Relaxed structures: P-3m1 Ni2In3(10-10) on P63/mmc Ti2AlC(0001)

2 cells of Ni2In3(10-10) on 6 of Ti2AlC(0001), with [0001] along [1-100]; the film is strained by +4.6% and +0.4% in the plane and −1.6% along its normal. The learned potential PET-MAD placed the film on the substrate, for up to three pairs of terminations. DFT then relaxed up to 6 Å on each side of the interface, with the rest of the substrate held and the rest of the film rigid, and the same atoms of each slab alone.

The strained slab of P-3m1 Ni2In3(10-10) alone (24 In and 16 Ni atoms), relaxed in r2SCAN+rVV10:
40
Lattice="0 5.2862 0 -9.156 0 0 0 0 26.88" pbc="T T F"
In -5.356 4.597 6.707
In -0.779 4.597 6.707
Ni -5.353 1.993 6.851
Ni -0.776 1.993 6.851
In -7.644 1 7.607
In -3.066 0.999 7.61
Ni -7.65 3.57 7.847
Ni -3.073 3.57 7.847
In -5.361 2.855 9.168
In -0.782 2.855 9.168
Ni -7.649 2.116 10.308
Ni -3.071 2.116 10.308
In -7.65 4.76 10.279
In -3.072 4.759 10.28
In -5.361 0.991 11.54
In -0.783 0.991 11.54
Ni -5.361 3.605 11.596
Ni -0.783 3.605 11.596
In -7.65 2.866 12.812
In -3.072 2.866 12.812
Ni -5.361 2.127 14.029
Ni -0.783 2.127 14.029
In -5.361 4.74 14.086
In -0.783 4.74 14.086
In -7.653 1.003 15.228
In -3.075 1.003 15.228
Ni -7.648 3.623 15.307
Ni -3.07 3.623 15.307
In -5.361 2.822 16.536
In -0.782 2.822 16.536
Ni -7.651 2.137 17.701
Ni -3.073 2.137 17.701
In -7.645 4.78 17.745
In -3.067 4.78 17.745
Ni -5.351 3.579 19.023
Ni -0.773 3.579 19.023
In -5.359 0.952 19.109
In -0.781 0.952 19.109
In -7.638 3.062 20.222
In -3.06 3.062 20.222

The interface (12 Al, 12 C, 24 In, 16 Ni and 24 Ti atoms), relaxed in r2SCAN+rVV10:
88
Lattice="0 5.2862 0 -9.156 0 0 0 0 40.32" pbc="T T F"
Al -9.15 1.76 6.756
Al -6.098 1.76 6.756
Al -3.046 1.76 6.756
Al -7.624 4.403 6.756
Al -4.572 4.403 6.756
Al -1.52 4.403 6.756
Ti -7.629 0.881 8.989
Ti -4.577 0.881 8.989
Ti -1.525 0.881 8.989
Ti -9.155 3.524 8.989
Ti -6.103 3.524 8.989
Ti -3.051 3.524 8.989
C -7.629 2.642 10.152
C -4.577 2.642 10.152
C -1.525 2.642 10.152
C -9.155 5.285 10.152
C -6.103 5.285 10.152
C -3.051 5.285 10.152
Ti -9.155 1.762 11.298
Ti -6.103 1.762 11.298
Ti -3.051 1.762 11.298
Ti -7.629 4.405 11.298
Ti -4.577 4.405 11.298
Ti -1.525 4.405 11.298
Al -7.63 0.881 13.547
Al -4.578 0.881 13.547
Al -1.526 0.881 13.547
Al -6.104 3.524 13.547
Al -3.052 3.524 13.547
Al 0 3.524 13.547
Ti -3.038 1.746 15.803
Ti -0.011 1.745 15.805
Ti -6.103 1.756 15.8
Ti -7.636 4.406 15.807
Ti -4.57 4.406 15.805
Ti -1.524 4.405 15.834
C -7.628 2.643 16.928
C -4.578 2.644 16.926
C -1.523 2.611 16.976
C -6.103 5.275 16.964
C -3.032 5.283 16.986
C -0.016 5.283 16.988
Ti -7.649 0.898 18.073
Ti -4.554 0.899 18.067
Ti -9.153 3.474 18.087
Ti -6.103 3.521 18.095
Ti -3.051 3.473 18.085
Ti -1.525 0.895 18.209
Ni -8.535 1.973 20.148
Ni -3.677 1.966 20.146
In -7.853 4.585 20.385
In -4.36 4.58 20.362
In -1.533 3.245 20.705
In -6.106 2.028 20.752
In -8.657 0.887 22.6
In -3.69 0.862 22.618
Ni -3.84 3.431 22.587
Ni -8.558 3.468 22.589
In -6.196 2.929 23.697
In -1.615 2.968 23.767
Ni -8.49 2.044 24.96
Ni -3.889 2.034 24.959
In -3.932 4.645 25.079
In -8.458 4.656 25.072
In -6.192 0.928 26.204
In -1.614 0.928 26.204
Ni -6.192 3.542 26.26
Ni -1.614 3.542 26.26
In -8.481 2.803 27.477
In -3.903 2.803 27.477
Ni -6.192 2.064 28.694
Ni -1.615 2.064 28.694
In -6.192 4.678 28.75
In -1.614 4.678 28.75
In -8.482 0.91 30.01
In -3.904 0.91 30.01
Ni -8.48 3.558 29.976
Ni -3.902 3.558 29.976
In -6.192 2.808 31.132
In -1.614 2.808 31.132
Ni -8.484 2.073 32.442
Ni -3.906 2.073 32.442
In -8.481 4.648 32.693
In -3.903 4.648 32.693
Ni -6.191 3.662 33.448
Ni -1.613 3.662 33.448
In -6.193 1.062 33.632
In -1.615 1.062 33.632

The strained slab of P-3m1 Ni2In3(10-10) alone (24 In and 16 Ni atoms), relaxed in r2SCAN+rVV10:
40
Lattice="0 5.2862 0 -9.156 0 0 0 0 26.88" pbc="T T F"
In -8.479 2.543 6.728
In -3.901 2.543 6.728
Ni -6.19 2.069 7.835
Ni -1.612 2.069 7.835
In -6.19 4.695 7.781
In -1.612 4.695 7.781
In -8.479 0.847 9.17
In -3.901 0.847 9.17
Ni -8.478 3.5 9.205
Ni -3.9 3.5 9.205
In -6.189 2.804 10.329
In -1.611 2.804 10.329
Ni -8.478 2.013 11.578
Ni -3.9 2.013 11.578
In -8.479 4.628 11.677
In -3.901 4.628 11.677
In -6.19 0.883 12.796
In -1.612 0.883 12.796
Ni -6.19 3.497 12.851
Ni -1.612 3.497 12.851
In -8.479 2.757 14.068
In -3.901 2.757 14.068
Ni -6.19 2.019 15.285
Ni -1.612 2.019 15.285
In -6.189 4.632 15.341
In -1.612 4.632 15.341
In -8.48 0.865 16.602
In -3.902 0.865 16.602
Ni -8.477 3.512 16.567
Ni -3.899 3.512 16.567
In -6.19 2.762 17.723
In -1.612 2.762 17.723
Ni -8.482 2.027 19.034
Ni -3.904 2.027 19.034
In -8.479 4.603 19.284
In -3.901 4.603 19.284
Ni -6.189 3.616 20.039
Ni -1.611 3.616 20.039
In -6.191 1.017 20.223
In -1.613 1.017 20.223

The interface (12 Al, 12 C, 24 In, 16 Ni and 24 Ti atoms), relaxed in r2SCAN+rVV10:
88
Lattice="0 5.2862 0 -9.156 0 0 0 0 40.32" pbc="T T F"
Ti -6.103 1.76 6.755
Ti -3.051 1.76 6.755
Ti 0.001 1.76 6.755
Ti -7.629 4.403 6.755
Ti -4.577 4.403 6.755
Ti -1.525 4.403 6.755
C -7.628 2.64 7.905
C -4.576 2.64 7.905
C -1.524 2.64 7.905
C -9.154 5.283 7.905
C -6.102 5.283 7.905
C -3.05 5.283 7.905
Ti -7.627 0.878 9.053
Ti -4.575 0.878 9.053
Ti -1.523 0.878 9.053
Ti -9.153 3.522 9.053
Ti -6.101 3.522 9.053
Ti -3.049 3.522 9.053
Al -6.104 1.762 11.312
Al -3.052 1.762 11.312
Al 0 1.762 11.312
Al -7.63 4.405 11.312
Al -4.578 4.405 11.312
Al -1.526 4.405 11.312
Ti -7.624 0.884 13.587
Ti -4.583 0.884 13.586
Ti -1.526 0.876 13.573
Ti -9.147 3.534 13.576
Ti -6.104 3.542 13.596
Ti -3.059 3.534 13.576
C -3.06 -0.001 14.723
C -7.636 2.658 14.729
C -4.571 2.658 14.729
C -1.525 2.653 14.696
C -9.147 5.285 14.724
C -6.104 0.012 14.758
Ti -3.032 1.764 15.846
Ti -0.019 1.764 15.846
Ti -6.103 1.797 15.865
Ti -7.632 4.418 15.91
Ti -4.574 4.418 15.909
Ti -1.526 4.406 15.861
Al -7.582 1.074 18.009
Al -4.625 1.069 18.01
Al -2.975 3.43 18.058
Al -0.081 3.427 18.057
Al -1.527 0.758 18.279
Al -6.097 3.386 18.563
Ni -1.525 4.019 19.908
Ni -8.368 2.251 19.966
Ni -3.839 2.252 19.965
In -8.29 4.899 20.283
In -3.912 4.902 20.291
In -1.523 1.405 21.133
In -6.103 1.239 21.183
Ni -6.101 3.773 21.198
In -8.39 2.94 22.491
In -3.811 2.938 22.491
Ni -6.101 2.214 23.699
Ni -1.521 2.193 23.684
In -6.1 4.838 23.719
In -1.523 4.826 23.668
In -8.389 1.075 24.9
In -3.811 1.075 24.9
Ni -8.389 3.689 24.956
Ni -3.812 3.689 24.956
In -6.1 2.95 26.172
In -1.522 2.95 26.172
Ni -8.39 2.211 27.389
Ni -3.812 2.211 27.389
In -8.389 4.824 27.446
In -3.811 4.824 27.446
In -6.103 1.087 28.588
In -1.525 1.087 28.588
Ni -6.098 3.707 28.668
Ni -1.52 3.707 28.668
In -8.389 2.906 29.896
In -3.811 2.906 29.896
Ni -6.101 2.221 31.061
Ni -1.523 2.221 31.061
In -6.096 4.864 31.105
In -1.518 4.864 31.105
Ni -8.38 3.663 32.383
Ni -3.802 3.663 32.383
In -8.388 1.036 32.469
In -3.81 1.036 32.469
In -6.089 3.146 33.582
In -1.511 3.146 33.582
